Relaxed crystal structures

Sc6WO12 (R-3), relaxed in r2SCAN+rVV10:
{"group": "R-3", "cell": {"a": 9.216, "c": 8.708}, "sites": [["Sc", "18f", 0.0335, 0.2503, 0.6391], ["W", "3a", 0, 0, 0], ["O", "18f", 0.0256, 0.1856, 0.8796], ["O", "18f", 0.0245, 0.2169, 0.3944]]}

BiSc2SbO8 (Imm2), relaxed in r2SCAN+rVV10:
{"group": "Imm2", "cell": {"a": 6.749, "b": 6.761, "c": 6.472}, "sites": [["Sc", "2a", 0, 0, 0], ["Bi", "2a", 0, 0, 0.5161], ["Sc", "2b", 0, 0.5, 0.2468], ["Sb", "2b", 0, 0.5, 0.7658], ["O", "4d", 0, 0.3077, 0.9909], ["O", "4d", 0, 0.3152, 0.522], ["O", "4c", 0.1986, 0, 0.7553], ["O", "4c", 0.1984, 0, 0.2601]]}

PbBiScO6 (P42nm), relaxed in r2SCAN+rVV10:
{"group": "P4_2nm", "cell": {"a": 4.879, "c": 9.956}, "sites": [["Sc", "2a", 0, 0, 0], ["Pb", "2a", 0, 0, 0.3329], ["Bi", "2a", 0, 0, 0.6653], ["O", "4c", 0.3032, 0.3032, 0.0038], ["O", "4c", 0.3115, 0.3115, 0.3319], ["O", "4c", 0.3038, 0.3038, 0.6622]]}

BiSc2SbO8 (Cm), relaxed in r2SCAN+rVV10:
{"group": "Cm", "cell": {"a": 9.358, "b": 6.756, "c": 9.348, "beta": 92.45}, "sites": [["Sc", "2a", 0, 0, 0], ["Sc", "2a", 0.5126, 0, 0.4968], ["Sc", "2a", 0.634, 0, 0.1244], ["Sc", "2a", 0.1278, 0, 0.6234], ["Bi", "2a", 0.2631, 0, 0.2612], ["Bi", "2a", 0.3891, 0, 0.88], ["Sb", "2a", 0.7654, 0, 0.7546], ["Sb", "2a", 0.8904, 0, 0.3849], ["O", "4b", 0.0063, 0.3024, 0.0029], ["O", "4b", 0.5054, 0.3069, 0.4941], ["O", "4b", 0.2676, 0.3159, 0.2633], ["O", "4b", 0.7608, 0.3006, 0.753], ["O", "2a", 0.2881, 0, 0.4798], ["O", "2a", 0.483, 0, 0.2766], ["O", "2a", 0.7785, 0, 0.9638], ["O", "2a", 0.9732, 0, 0.7745], ["O", "2a", 0.0355, 0, 0.2309], ["O", "2a", 0.2288, 0, 0.0361], ["O", "2a", 0.552, 0, 0.725], ["O", "2a", 0.7426, 0, 0.5381]]}

BiSc2TaO8 (Imm2), relaxed in r2SCAN+rVV10:
{"group": "Imm2", "cell": {"a": 6.784, "b": 6.792, "c": 6.413}, "sites": [["Sc", "2a", 0, 0, 0], ["Bi", "2a", 0, 0, 0.5114], ["Sc", "2b", 0, 0.5, 0.2528], ["Ta", "2b", 0, 0.5, 0.7697], ["O", "4d", 0, 0.3091, 0.9881], ["O", "4d", 0, 0.3116, 0.5187], ["O", "4c", 0.1989, 0, 0.754], ["O", "4c", 0.2008, 0, 0.2575]]}

PbBi2Sc2SnO12 (Cmm2), relaxed in r2SCAN+rVV10:
{"group": "Cmm2", "cell": {"a": 6.847, "b": 6.85, "c": 9.855}, "sites": [["Sc", "2a", 0, 0, 0], ["Sn", "2a", 0, 0, 0.3292], ["Bi", "2a", 0, 0, 0.6583], ["Sc", "2b", 0, 0.5, 0.4938], ["Pb", "2b", 0, 0.5, 0.8307], ["Bi", "2b", 0, 0.5, 0.1669], ["O", "4d", 0.3033, 0, 0.0035], ["O", "4d", 0.3022, 0, 0.3299], ["O", "4d", 0.3043, 0, 0.6574], ["O", "4e", 0, 0.1934, 0.4914], ["O", "4e", 0, 0.1881, 0.8283], ["O", "4e", 0, 0.1924, 0.1675]]}

BiSc2SbO8 (P2), relaxed in r2SCAN+rVV10:
{"group": "P2", "cell": {"a": 4.83, "b": 5.709, "c": 5.239, "beta": 92.01}, "sites": [["Bi", "1a", 0, 0.175, 0], ["Sb", "1b", 0, 0.8351, 0.5], ["Sc", "1c", 0.5, 0.6749, 0], ["Sc", "1d", 0.5, 0.344, 0.5], ["O", "2e", 0.2272, 0.101, 0.6705], ["O", "2e", 0.2231, 0.8925, 0.1902], ["O", "2e", 0.2766, 0.3999, 0.1653], ["O", "2e", 0.2589, 0.6165, 0.6625]]}

BiSc2SbO8 (P2/c), relaxed in r2SCAN+rVV10:
{"group": "P2/c", "cell": {"a": 9.672, "b": 5.707, "c": 5.228, "beta": 91.85}, "sites": [["Bi", "2e", 0, 0.1812, 0.25], ["Sb", "2f", 0.5, 0.1605, 0.25], ["Sc", "4g", 0.2566, 0.6656, 0.2582], ["O", "4g", 0.1176, 0.1031, 0.9281], ["O", "4g", 0.1377, 0.4022, 0.4301], ["O", "4g", 0.6079, 0.1041, 0.9322], ["O", "4g", 0.6298, 0.3818, 0.4]]}

BiScSnO6 (Pnc2), relaxed in r2SCAN+rVV10:
{"group": "Pnc2", "cell": {"a": 5.271, "b": 4.837, "c": 17.3}, "sites": [["Sc", "2a", 0, 0, 0.057], ["Sn", "2a", 0, 0, 0.3876], ["Bi", "2a", 0, 0, 0.7207], ["Sc", "2b", 0.5, 0, 0.2722], ["Sn", "2b", 0.5, 0, 0.6075], ["Bi", "2b", 0.5, 0, 0.9419], ["O", "4c", 0.1794, 0.2717, 0.1294], ["O", "4c", 0.1694, 0.2665, 0.4623], ["O", "4c", 0.1714, 0.2723, 0.7977], ["O", "4c", 0.6728, 0.2706, 0.1982], ["O", "4c", 0.6714, 0.2685, 0.5333], ["O", "4c", 0.6765, 0.2712, 0.8656]]}

BiScSnO6 (P321), relaxed in r2SCAN+rVV10:
{"group": "P321", "cell": {"a": 9.053, "c": 4.686}, "sites": [["Bi", "1a", 0, 0, 0], ["Bi", "2d", "1/3", "2/3", 0.5046], ["Sn", "3e", 0.3598, 0, 0], ["Sc", "3f", 0.698, 0, 0.5], ["O", "6g", 0.0965, 0.2259, 0.7676], ["O", "6g", 0.4285, 0.5367, 0.7452], ["O", "6g", 0.2277, 0.7861, 0.2642]]}
